Relaxed structures from a DFT study of a Se vacancy near the interface of amorphous HfO2 on monolayer WSe2

They can include metastable forms and reference structures, such as a clean host or a free molecule. Learned potentials proposed many of the starting structures, and made any amorphous part.

A periodic cell (H16Hf100O208Se63W32), relaxed in HSE06+D3(BJ):
419
Lattice="13.1978 11.4296 0 -13.1978 11.4296 0 0 0 20.1295" pbc="T T T"
Se -2.882 3.535 1.541
Se -4.57 6.432 1.523
Se 8.665 12.099 1.549
Se -4.531 12.159 1.54
Se -6.215 14.992 1.532
Se 6.962 14.969 1.535
Se 0.38 3.542 1.571
Se 3.645 3.525 1.597
Se -1.25 6.414 1.556
Se 2.023 6.425 1.593
Se 5.308 6.415 1.566
Se 10.361 9.193 1.62
Se -9.604 9.282 1.618
Se -6.217 9.298 1.556
Se -2.894 9.299 1.565
Se 0.384 9.292 1.591
Se 3.647 9.316 1.612
Se 7.033 9.273 1.585
Se -11.206 12.091 1.611
Se -7.898 12.148 1.589
Se 2 12.144 1.625
Se 5.313 12.142 1.606
Se 11.944 12.104 1.582
Se -1.247 12.18 1.607
Se 3.631 14.963 1.611
Se -2.823 15.083 1.595
Se 0.33 15.076 1.634
Se 1.901 17.843 1.649
Se 5.242 17.834 1.564
Se -4.448 17.858 1.581
Se 0.322 20.604 1.637
W -1.269 2.591 3.227
W 2.005 2.58 3.249
W 3.662 5.447 3.221
W -6.23 5.465 3.159
W -2.915 5.456 3.176
W 0.366 5.453 3.223
W -7.896 8.338 3.184
W -4.563 8.336 3.184
W -1.269 8.316 3.22
W 5.33 8.343 3.198
W 8.674 8.311 3.241
W -6.197 11.209 3.194
W -2.91 11.203 3.222
W 7.009 11.187 3.217
W 10.299 11.162 3.236
W 8.645 14.027 3.176
W -7.865 14.058 3.221
W -4.542 14.07 3.184
W 5.325 14.056 3.233
W -6.191 16.895 3.176
W 3.621 16.874 3.241
W 2.025 8.33 3.25
W -12.842 11.142 3.268
W -9.539 11.176 3.258
W 0.369 11.185 3.272
W 3.666 11.194 3.272
W 1.998 14.046 3.275
W -1.271 14.076 3.281
W -2.793 16.958 3.282
W 0.249 16.954 3.325
W -1.269 19.622 3.327
W 1.986 19.732 3.293
Se -2.932 3.567 4.847
Se -4.578 6.413 4.807
Se 5.342 6.42 4.807
Se -6.221 9.285 4.828
Se -6.181 15.01 4.825
Se 7.021 15.011 4.819
Se 5.323 17.852 4.804
Se 3.662 3.547 4.877
Se 0.359 3.56 4.888
Se -1.293 6.404 4.867
Se 2.01 6.404 4.87
Se -9.507 9.263 4.893
Se -2.928 9.277 4.862
Se 0.364 9.258 4.902
Se 3.694 9.268 4.897
Se 6.989 9.275 4.862
Se 10.305 9.266 4.919
Se -11.186 12.111 4.917
Se -1.287 12.142 4.913
Se 2.016 12.135 4.93
Se 8.647 12.148 4.865
Se 11.918 12.131 4.901
Se -7.836 12.155 4.875
Se -4.562 12.169 4.853
Se 5.368 12.156 4.892
Se -2.945 15.038 4.894
Se 0.366 15.032 4.941
Se 3.663 14.985 4.897
Se -4.546 17.814 4.857
Se 1.978 17.815 4.921
Se 0.34 20.678 4.949
Se -1.292 17.841 5.071
H 5.823 6.621 7.049
H -7.321 6.656 7.035
H 2.856 5.72 7.102
H 2.811 16.929 7.242
H -4.671 7.068 7.333
O -7.753 14.872 7.286
O 5.479 14.857 7.272
H -4.728 18.433 7.325
H 0.397 11.768 7.537
H -12.866 11.689 7.574
O 3.557 17.412 7.61
O 3.516 6.048 7.719
O 0.159 10.841 7.696
O 0.079 22.202 7.739
O 0.947 2.096 7.764
O 0.957 13.484 7.781
O -2.232 13.959 7.805
O -2.201 2.492 7.857
O -7.067 6.327 7.905
O 6.135 6.29 7.9
O -10.01 9.292 7.926
O -4.769 7.742 8.014
O 8.389 7.693 7.993
Hf -7.226 13.163 8.097
Hf 5.981 13.155 8.113
O 2.839 9.399 8.188
O -9.153 12.398 8.241
O 4.04 12.392 8.288
O -5.217 12.774 8.442
O -0.096 16.429 8.428
O -0.078 5.054 8.51
O 7.989 12.774 8.468
O 1.084 19.115 8.499
Hf -0.495 3.184 8.626
O 1.051 7.679 8.561
Hf -0.507 14.549 8.614
Hf 4.999 16.134 8.721
Hf 4.999 4.702 8.759
O -1.251 8.645 8.941
Hf 3.074 18.996 8.91
O -1.288 20.008 8.864
O -7.16 11.163 8.962
O 6.047 11.153 8.955
Hf -10.792 13.289 9.048
O -2.524 17.763 8.999
O -2.504 6.398 9.059
Hf 3.012 7.545 9.089
Hf 0.676 9.655 9.115
Hf 2.411 13.309 9.1
O 3.19 15.206 9.148
Hf -9.094 10.446 9.226
Hf 0.532 21.028 9.207
O 3.21 3.748 9.262
O 5.04 8.561 9.289
Hf 4.097 10.489 9.293
Hf -3.283 13.447 9.324
Hf -3.2 19.622 9.307
Hf -3.176 8.262 9.352
O -8.085 8.522 9.403
Hf 9.929 13.443 9.379
Hf -6.337 7.481 9.507
Hf 6.814 7.485 9.475
Hf -0.427 18.068 9.499
Hf -0.455 6.707 9.579
O -11.098 11.312 9.641
O -4.411 15.173 9.611
O 8.779 15.173 9.638
O -3.324 11.216 9.695
O -7.374 14.311 9.722
O 5.829 14.334 9.711
O 8.121 9.174 9.844
O 9.879 11.22 9.772
O 2.111 11.383 9.82
O -5.062 9.199 9.892
Hf -5.382 11.227 9.893
Hf 7.831 11.213 9.89
O 0.84 2.89 10.241
O 4.149 6.151 10.175
O -1.404 12.774 10.174
O 0.862 14.366 10.23
O -6.693 16.873 10.2
O 6.44 16.925 10.19
O 3.994 17.489 10.197
O -1.878 3.656 10.328
O -1.869 15.073 10.345
O -1.49 1.342 10.354
O 2.371 20.397 10.386
Hf -3.264 5.186 10.622
O 1.661 6.229 10.619
O 2.281 9.013 10.618
Hf -3.244 16.596 10.589
O 1.488 17.593 10.638
O -4.365 18.443 10.74
O -4.382 7.033 10.754
O -0.134 10.577 10.928
O -0.091 22.102 10.926
Hf 2.287 4.376 11.018
Hf 7.298 14.749 11.044
Hf -5.885 14.763 11.037
Hf 2.353 15.798 10.997
O -4.805 12.879 11.072
O 8.365 12.878 11.104
O -10.132 13.216 11.116
O 3.188 13.507 11.123
O -0.044 19.561 11.062
O -0.058 8.01 11.214
O -2.69 20.406 11.194
O -2.694 8.991 11.262
O -8.939 10.728 11.344
Hf -2.015 11.152 11.286
O -1.575 17.546 11.33
O -1.62 6.073 11.421
O 4.313 10.748 11.361
Hf 11.174 11.084 11.419
O -6.786 7.825 11.632
O 6.404 7.838 11.559
O -6.121 10.502 11.706
O 7.101 10.482 11.698
Hf -11.398 11.229 11.722
Hf -0.602 2.634 11.824
Hf -0.525 14.103 11.808
Hf 5.248 6.071 11.888
Hf 1.695 10.985 11.858
Hf 5.186 17.503 11.879
Hf 1.757 19.203 11.961
O -4.356 4.355 12.132
Hf 8.497 8.739 12.076
Hf -4.749 8.768 12.114
O -4.334 15.77 12.113
Hf 1.745 7.739 12.151
O 3.773 4.662 12.318
O -6.868 13.343 12.315
O 6.284 13.335 12.319
O 0.836 4.207 12.399
Hf -8.757 12.683 12.431
Hf 4.385 12.702 12.44
O 0.918 15.6 12.433
O 3.751 16.112 12.39
O 3.81 19.234 12.438
O 3.845 7.804 12.492
O 6.328 15.891 12.521
Hf -7.933 9.362 12.589
Hf 5.318 9.359 12.61
O -1.956 12.727 12.624
O -6.859 15.87 12.56
Hf -1.441 19.094 12.609
O 0.779 1.292 12.675
Hf -1.491 7.659 12.683
O 0.744 12.651 12.68
O 11.289 12.646 12.815
O -3.83 10.651 12.92
O 9.392 10.657 12.898
O 1.475 21.038 12.969
Hf 7.643 11.946 13.134
O 1.388 9.467 13.174
Hf -5.527 11.95 13.155
O -1.489 3.709 13.323
O -10.215 11.649 13.373
O 2.945 11.594 13.367
O -1.36 15.142 13.368
O 0.507 18.549 13.453
O -3.371 19.496 13.516
O -1.243 21.03 13.502
O 0.445 7.011 13.567
O -3.466 8.089 13.582
O -7.596 11.29 13.601
O 5.611 11.279 13.621
O 7.205 8.909 13.688
O -6.081 8.955 13.743
O -1.217 9.448 13.771
O -4.584 13.675 13.805
O 8.552 13.684 13.799
O -9.444 13.945 13.943
Hf -5.292 15.66 13.944
Hf 7.831 15.658 13.935
O 5.322 6.327 14.035
O 3.68 13.901 13.993
Hf -0.062 5.031 14.113
O -1.666 17.649 14.134
O -5.117 17.653 14.122
O 5.165 17.728 14.066
O -5.256 6.223 14.152
O -1.811 6.21 14.175
Hf -2.608 13.814 14.231
Hf 0.12 16.492 14.184
Hf -2.688 2.391 14.292
Hf 4.381 4.382 14.395
Hf -11.262 13.073 14.445
Hf 4.25 15.784 14.439
Hf 1.863 12.955 14.481
O 2.815 5.608 14.578
O -8.466 9.016 14.612
O 4.884 8.991 14.629
O 2.608 16.995 14.605
O 0.639 3.129 14.835
Hf -2.9 9.95 14.816
Hf 10.326 10.007 14.791
Hf 0.484 21.077 14.755
O 0.694 14.557 14.89
Hf -6.637 7.545 15.085
Hf 6.721 7.535 15.098
Hf 0.397 9.339 15.148
O -5.555 11.444 15.142
O 7.675 11.361 15.119
O -2.688 11.988 15.125
O -6.889 15.329 15.107
O 6.212 15.274 15.065
O -3.612 4.26 15.168
Hf -3.496 6.486 15.217
Hf 3.593 7.306 15.243
O -3.553 15.671 15.15
Hf -3.348 17.91 15.181
Hf 3.392 18.726 15.227
O 10.18 12.064 15.322
O -11.861 11.335 15.387
O 1.217 11.242 15.463
Hf 5.646 10.734 15.574
Hf -7.61 10.761 15.559
O 1.83 19.956 15.711
O 2.234 8.671 15.766
O -1.122 21.816 15.847
O -2.967 8.278 16.045
O -2.925 19.762 15.963
O -1.724 2.581 16.126
O -0.09 5.155 16.117
O -1.71 14.01 16.117
O -1.227 10.163 16.187
O -0.087 16.605 16.229
O -8.111 7.126 16.386
O 5.275 7.075 16.402
O 2.292 2.118 16.463
O 4.257 3.976 16.506
O -5.312 6.967 16.46
O 2.3 13.491 16.494
O 4.21 15.422 16.544
O -5.169 18.293 16.462
O 6.699 9.35 16.606
O -6.629 9.388 16.632
O 0.002 7.849 16.656
O -7.167 12.568 16.695
O 6.08 12.561 16.667
O -9.211 11.096 16.816
O 4.041 11.069 16.832
Hf 0.203 3.221 16.897
Hf 8.349 12.168 16.935
O 8.13 14.245 16.886
O -5.086 14.27 16.91
Hf 0.21 14.641 16.936
O -3.655 10.617 16.96
Hf -4.977 12.189 17.017
Hf 6.187 14.775 17.049
O 2.847 18.056 17.047
O 3.034 6.588 17.064
O 9.719 10.54 17.133
Hf 11.408 11.938 17.13
Hf -1.785 11.978 17.059
Hf -7.005 14.835 17.094
O -2.974 17.22 17.116
O -3.179 5.816 17.175
O -0.507 19.342 17.193
Hf -3.122 3.711 17.32
Hf -3.123 15.109 17.27
Hf -11.26 11.604 17.4
Hf 1.943 11.566 17.419
O 0.088 1.178 17.575
O 0.072 12.584 17.593
Hf -0.739 6.204 17.833
Hf 1.779 8.001 17.811
Hf 1.532 19.404 17.845
Hf -2.663 8.981 17.917
O -3.263 13.036 17.929
Hf -2.362 20.194 17.9
O 9.99 13.07 18.002
O 6.418 16.564 17.977
Hf 3.199 3.155 18.062
O -1.308 4.166 18.137
Hf 3.198 14.526 18.096
O -6.707 16.562 18.059
Hf -0.874 17.465 18.127
Hf 4.79 6.468 18.227
O -1.339 15.422 18.229
Hf 4.639 17.892 18.194
O 1.403 3.788 18.345
Hf -5.116 6.376 18.304
O 1.413 9.924 18.29
Hf -4.975 17.854 18.344
O 1.373 21.381 18.265
Hf 5.088 11.923 18.435
Hf -8.164 11.956 18.448
O 1.396 15.137 18.415
O 7.358 11.445 18.529
O 8.866 8.373 18.639
Hf -6.303 9.383 18.607
Hf 7.085 9.41 18.566
O 11.825 10.443 18.643
O -5.936 11.431 18.599
O -4.457 8.385 18.7
O -8 14.024 18.674
O 5.217 14.004 18.656
O -1.836 7.512 18.825
O -1.693 10.628 18.775
O 3.126 12.54 18.8
O -10.119 12.594 18.778
H -0.412 21.75 18.778
O 0.844 6.626 18.863
O -6.851 7.445 18.916
O 6.499 7.47 18.928
O 3.682 8.069 18.949
O 3.503 19.468 18.936
O -4.282 4.525 18.97
O -4.193 15.971 18.952
O 0.821 17.976 18.985
O 3.633 4.985 19.134
H -0.788 10.481 19.076
O 3.555 16.404 19.132
O -2.091 18.65 19.132
H 2.725 5.323 19.229
H -9.235 8.87 19.185
H 4.176 8.898 19.177
O -8.061 10.107 19.202
O 5.287 10.095 19.197
H 2.632 16.709 19.234
H -4.75 15.406 19.494
H 8.392 15.374 19.53

A periodic cell (H16Hf100O208Se63W32, charge -1, net moment 1 μB), relaxed in HSE06+D3(BJ):
419
Lattice="13.1978 11.4296 0 -13.1978 11.4296 0 0 0 20.1295" pbc="T T T"
Se -2.875 3.532 1.541
Se -4.568 6.428 1.519
Se -4.525 12.145 1.543
Se 8.674 12.1 1.55
Se -6.202 14.985 1.527
Se 6.963 14.968 1.526
Se 0.388 3.537 1.573
Se 3.654 3.52 1.595
Se -1.245 6.407 1.554
Se 2.029 6.419 1.588
Se 5.319 6.413 1.551
Se 10.379 9.21 1.628
Se -9.601 9.285 1.631
Se -6.213 9.295 1.558
Se -2.89 9.289 1.565
Se 0.388 9.281 1.589
Se 3.651 9.314 1.604
Se 7.046 9.274 1.575
Se -11.197 12.09 1.624
Se -7.893 12.142 1.594
Se 1.999 12.134 1.623
Se 5.315 12.137 1.595
Se 11.954 12.104 1.6
Se -1.244 12.154 1.608
Se -2.804 15.039 1.57
Se 0.314 15.042 1.614
Se 3.622 14.955 1.606
Se -4.408 17.843 1.586
Se 5.238 17.836 1.558
Se 1.869 17.83 1.66
Se 0.325 20.624 1.652
W -1.263 2.596 3.233
W 3.675 5.447 3.212
W -6.233 5.463 3.151
W -2.912 5.453 3.174
W 0.374 5.45 3.221
W -7.892 8.336 3.189
W -4.559 8.328 3.184
W -1.264 8.306 3.22
W 2.033 8.323 3.244
W 5.337 8.341 3.184
W 8.685 8.323 3.234
W -6.191 11.203 3.198
W -2.905 11.186 3.226
W 7.009 11.188 3.21
W 10.299 11.169 3.249
W 8.646 14.03 3.172
W -7.854 14.055 3.218
W -4.532 14.057 3.181
W 5.324 14.051 3.223
W -6.181 16.892 3.164
W 3.62 16.867 3.232
W 2.016 2.584 3.253
W -12.827 11.151 3.29
W -9.528 11.176 3.273
W 0.373 11.168 3.273
W 3.67 11.189 3.266
W -1.27 14.04 3.283
W 1.992 14.035 3.271
W -2.734 16.887 3.269
W 0.193 16.896 3.313
W 1.991 19.741 3.299
W -1.26 19.706 3.379
Se -2.934 3.568 4.846
Se -4.58 6.405 4.803
Se 5.36 6.42 4.795
Se -6.214 9.278 4.83
Se -6.168 15.014 4.815
Se 7.017 15.009 4.81
Se -4.521 17.81 4.829
Se 5.318 17.844 4.799
Se 0.367 3.564 4.89
Se 3.676 3.554 4.872
Se -1.288 6.397 4.865
Se 2.022 6.4 4.863
Se 0.373 9.244 4.902
Se -9.501 9.256 4.909
Se -2.923 9.263 4.865
Se 3.705 9.261 4.888
Se 6.993 9.271 4.85
Se 10.268 9.293 4.949
Se -11.17 12.124 4.928
Se -1.282 12.117 4.921
Se 2.021 12.125 4.927
Se 11.921 12.14 4.912
Se -7.822 12.16 4.882
Se -4.555 12.161 4.855
Se 5.371 12.155 4.886
Se 8.639 12.156 4.864
Se -2.942 15.014 4.897
Se 0.362 15.012 4.943
Se 3.66 14.98 4.885
Se 1.961 17.798 4.896
Se 0.384 20.704 4.983
Se -1.295 17.861 5.067
H 5.865 6.606 7.033
H -7.35 6.671 7.042
H 2.923 17.261 7.028
H 2.875 5.75 7.094
H -4.699 7.068 7.319
O -7.76 14.863 7.268
O 5.461 14.87 7.257
H -4.719 18.481 7.29
H 0.367 0.361 7.543
H 0.391 11.771 7.537
O 3.548 6.088 7.692
O 0.159 10.845 7.703
O 3.555 17.545 7.698
O 0.126 22.302 7.729
O 0.966 2.11 7.76
O -2.198 2.49 7.833
O 0.956 13.495 7.779
O -2.237 13.964 7.806
O -7.039 6.323 7.886
O 6.16 6.278 7.892
O -4.78 7.738 8.005
O 8.395 7.714 7.985
Hf -7.238 13.152 8.074
Hf 5.976 13.167 8.088
O -10.372 9.375 8.192
O 2.823 9.405 8.198
O -9.172 12.387 8.267
O 4.039 12.404 8.283
O -5.235 12.778 8.436
O -0.09 5.053 8.482
O 7.982 12.782 8.457
O -0.113 16.444 8.522
Hf -0.494 3.184 8.607
O 1.062 7.666 8.56
Hf -0.51 14.56 8.614
O 1.041 19.097 8.552
Hf 4.997 4.701 8.737
Hf 5.006 16.148 8.71
O -1.246 8.627 8.924
O -7.168 11.14 8.934
O 6.042 11.164 8.935
O -1.264 20.057 8.905
O -2.506 6.386 9.041
O -2.52 17.811 9.026
Hf 3.028 7.537 9.091
Hf 0.683 9.644 9.104
Hf -10.791 13.325 9.072
Hf 2.409 13.324 9.092
O 3.19 15.225 9.132
Hf 2.988 18.947 9.112
Hf 0.642 21.074 9.11
O 3.172 3.814 9.181
Hf -3.176 8.247 9.333
O -8.187 8.522 9.342
O 5.041 8.571 9.279
Hf -9.123 10.476 9.275
Hf 4.096 10.494 9.284
Hf 9.929 13.438 9.348
Hf -3.283 13.461 9.327
Hf -3.193 19.673 9.296
Hf -6.359 7.492 9.486
Hf 6.823 7.471 9.468
Hf -0.446 6.694 9.564
O -4.433 15.17 9.602
O 8.784 15.164 9.619
Hf -0.463 18.109 9.556
O -3.333 11.237 9.691
O 9.866 11.197 9.724
O -7.389 14.307 9.697
O 5.84 14.354 9.69
O 8.107 9.182 9.839
O -11.089 11.405 9.793
O 2.122 11.401 9.833
O -5.066 9.202 9.872
Hf -5.395 11.233 9.876
Hf 7.815 11.215 9.875
O 0.822 2.882 10.229
O 4.194 6.17 10.163
O -1.385 12.769 10.162
O 0.865 14.364 10.228
O -6.683 16.852 10.203
O 6.487 16.939 10.181
O 4.07 17.456 10.213
O -1.491 1.319 10.32
O -1.883 3.637 10.313
O -1.914 15.05 10.338
Hf -3.261 5.177 10.602
O 1.698 6.202 10.616
O 2.275 9.021 10.628
Hf -3.281 16.604 10.586
O 1.644 17.674 10.611
O 2.247 20.476 10.618
O -4.377 7.038 10.74
O -4.404 18.45 10.709
O -0.14 10.559 10.917
O -0.149 22.005 10.918
Hf 2.321 4.301 11.038
Hf 7.312 14.738 11.029
Hf -5.914 14.764 11.021
Hf 2.384 15.792 10.996
O -4.839 12.878 11.07
O 8.378 12.867 11.092
O -10.026 13.536 11.12
O 3.206 13.569 11.119
O -0.048 7.993 11.2
O -2.688 8.997 11.237
O -0.081 19.442 11.192
O -2.712 20.395 11.21
O -8.899 10.761 11.339
O 4.324 10.757 11.348
Hf -2.02 11.145 11.268
O -1.619 6.064 11.402
Hf 11.147 11.077 11.367
O -1.635 17.492 11.385
O -6.804 7.847 11.588
O 6.399 7.84 11.559
O -6.124 10.497 11.696
O 7.089 10.485 11.69
Hf -0.595 2.599 11.81
Hf -11.508 10.998 11.816
Hf -0.535 14.084 11.781
Hf 5.25 6.071 11.895
Hf 1.68 10.947 11.853
Hf 5.23 17.496 11.893
O -4.351 4.35 12.116
Hf 1.756 7.7 12.132
Hf 8.466 8.729 12.061
Hf -4.733 8.772 12.09
O -4.362 15.769 12.108
Hf 1.716 19.166 12.118
O 3.764 4.707 12.349
O -6.907 13.335 12.314
O 6.283 13.321 12.288
O 0.842 4.169 12.393
Hf -8.808 12.701 12.413
Hf 4.38 12.701 12.418
O 0.898 15.65 12.388
O 3.77 16.116 12.395
O 3.85 7.803 12.482
O 6.341 15.871 12.514
O 3.817 19.235 12.458
O 0.753 1.223 12.648
Hf -7.918 9.368 12.604
Hf 5.306 9.36 12.608
O -1.971 12.718 12.603
O -6.883 15.855 12.558
Hf -1.475 7.644 12.667
O 0.74 12.645 12.661
Hf -1.494 19.058 12.662
O 11.266 12.625 12.789
O -3.833 10.648 12.906
O 9.38 10.649 12.889
Hf -5.554 11.947 13.14
Hf 7.637 11.941 13.123
O 1.387 9.436 13.177
O 1.358 20.928 13.159
O -1.484 3.687 13.306
O -10.256 11.598 13.335
O 2.938 11.587 13.339
O -1.385 15.121 13.338
O 0.455 6.977 13.542
O -3.443 19.456 13.504
O -3.446 8.08 13.553
O -7.609 11.285 13.615
O 5.607 11.284 13.622
O 0.452 18.487 13.578
O -6.055 8.942 13.716
O 7.178 8.911 13.688
O -1.285 20.93 13.665
O -1.21 9.437 13.764
O -4.597 13.662 13.793
O 8.553 13.68 13.783
Hf -5.325 15.636 13.938
Hf 7.851 15.658 13.93
O -9.509 13.909 13.96
O 3.683 13.89 13.983
Hf -0.046 5.001 14.099
O -5.225 6.224 14.136
O 5.289 6.314 14.06
Hf 0.052 16.455 14.147
O -5.182 17.629 14.121
O 5.226 17.73 14.067
O -1.792 6.193 14.155
Hf -2.625 13.802 14.216
O -1.739 17.601 14.153
Hf -2.684 2.378 14.276
Hf 4.341 4.348 14.399
Hf -11.325 12.974 14.447
Hf 4.278 15.771 14.428
Hf 1.864 12.946 14.463
O 2.782 5.584 14.606
O -8.405 8.999 14.63
O 4.868 8.987 14.632
O 2.685 17.007 14.608
O 0.621 3.076 14.817
Hf -2.896 9.949 14.792
Hf 10.248 10.018 14.794
O 0.684 14.537 14.855
Hf 0.35 20.866 15.034
Hf -6.589 7.547 15.089
Hf 6.685 7.532 15.098
Hf 0.401 9.334 15.145
O 7.691 11.348 15.107
O -5.551 11.453 15.137
O -2.663 11.982 15.104
O -6.921 15.292 15.1
O 6.237 15.282 15.063
O -3.585 15.659 15.15
O -3.598 4.254 15.154
Hf -3.466 6.482 15.2
Hf -3.418 17.904 15.174
Hf 3.575 7.283 15.259
O 10.183 12.069 15.327
Hf 3.481 18.711 15.256
O -11.959 11.249 15.43
O 1.219 11.237 15.45
Hf 5.646 10.724 15.57
Hf -7.598 10.763 15.571
O 2.228 8.661 15.774
O 2.014 19.989 15.77
O -3.007 19.768 15.945
O -2.976 8.288 16.019
O -1.248 21.77 15.994
O -1.726 2.577 16.124
O -0.079 5.133 16.103
O -1.711 14.021 16.099
O -1.23 10.155 16.187
O -0.053 16.597 16.175
O -8.031 7.11 16.413
O 5.255 7.094 16.423
O 2.263 2.088 16.459
O 4.24 3.951 16.506
O -5.272 6.931 16.459
O 2.292 13.491 16.477
O 4.229 15.395 16.531
O -5.207 18.272 16.458
O -0.011 7.84 16.645
O -6.585 9.396 16.637
O 6.708 9.357 16.608
O -7.161 12.564 16.707
O 6.088 12.559 16.651
O -9.209 11.097 16.817
O 4.041 11.072 16.82
Hf 0.213 3.205 16.887
Hf 8.319 12.19 16.936
O -5.093 14.278 16.917
O 8.133 14.267 16.87
Hf 0.227 14.631 16.915
O -0.357 19.439 16.897
O -3.644 10.633 16.954
Hf -1.784 11.986 17.045
Hf -4.976 12.198 17.019
O -3.103 5.82 17.149
O 3.022 6.578 17.082
Hf -7.014 14.836 17.1
Hf 6.195 14.789 17.055
O -2.976 17.234 17.097
O 2.929 18.018 17.075
O 9.639 10.578 17.175
Hf 11.383 11.982 17.162
Hf -3.111 3.719 17.306
Hf -3.118 15.123 17.259
Hf -11.274 11.591 17.404
Hf 1.952 11.563 17.406
O 0.07 1.182 17.601
O 0.073 12.592 17.578
Hf -0.753 6.185 17.819
Hf 1.763 7.995 17.819
Hf 1.643 19.422 17.838
Hf -2.362 20.288 17.821
Hf -2.619 8.991 17.887
O -3.253 13.054 17.916
O 9.961 13.101 18.017
O 6.442 16.563 18
Hf -0.835 17.511 17.955
Hf 3.194 3.14 18.063
O -1.297 4.147 18.136
Hf 3.209 14.522 18.084
O -6.73 16.568 18.064
Hf 4.779 6.482 18.25
O -1.311 15.484 18.176
Hf 4.69 17.884 18.224
O 1.405 3.79 18.333
Hf -5.085 6.396 18.317
O 1.397 9.927 18.271
Hf -4.997 17.861 18.344
O 1.383 21.379 18.287
Hf 5.097 11.918 18.432
O 1.413 15.158 18.38
O 7.33 11.476 18.543
Hf -8.168 11.953 18.457
O 8.895 8.362 18.614
Hf -6.262 9.401 18.614
Hf 7.116 9.428 18.568
O -5.919 11.445 18.61
O 5.228 13.999 18.649
O -4.421 8.4 18.675
O 11.764 10.511 18.701
O -8.003 14.021 18.676
O -1.829 7.514 18.813
O -1.686 10.646 18.765
O 3.126 12.541 18.787
O -10.119 12.587 18.78
O 0.826 6.621 18.86
O -6.798 7.455 18.928
O 6.504 7.492 18.923
O -4.183 15.991 18.936
O 0.807 18.014 18.887
O 3.56 19.48 18.943
H -0.49 21.824 18.904
O -4.248 4.549 18.957
O 3.666 8.083 18.952
O -1.936 18.785 18.979
O 3.633 4.974 19.131
H -0.786 10.517 19.089
O 3.601 16.379 19.139
H 2.723 5.306 19.229
H -9.172 8.883 19.193
H 4.172 8.911 19.166
O -8.038 10.101 19.193
O 5.293 10.082 19.17
H 2.684 16.687 19.258
H -4.704 15.427 19.517
H 8.438 15.402 19.532
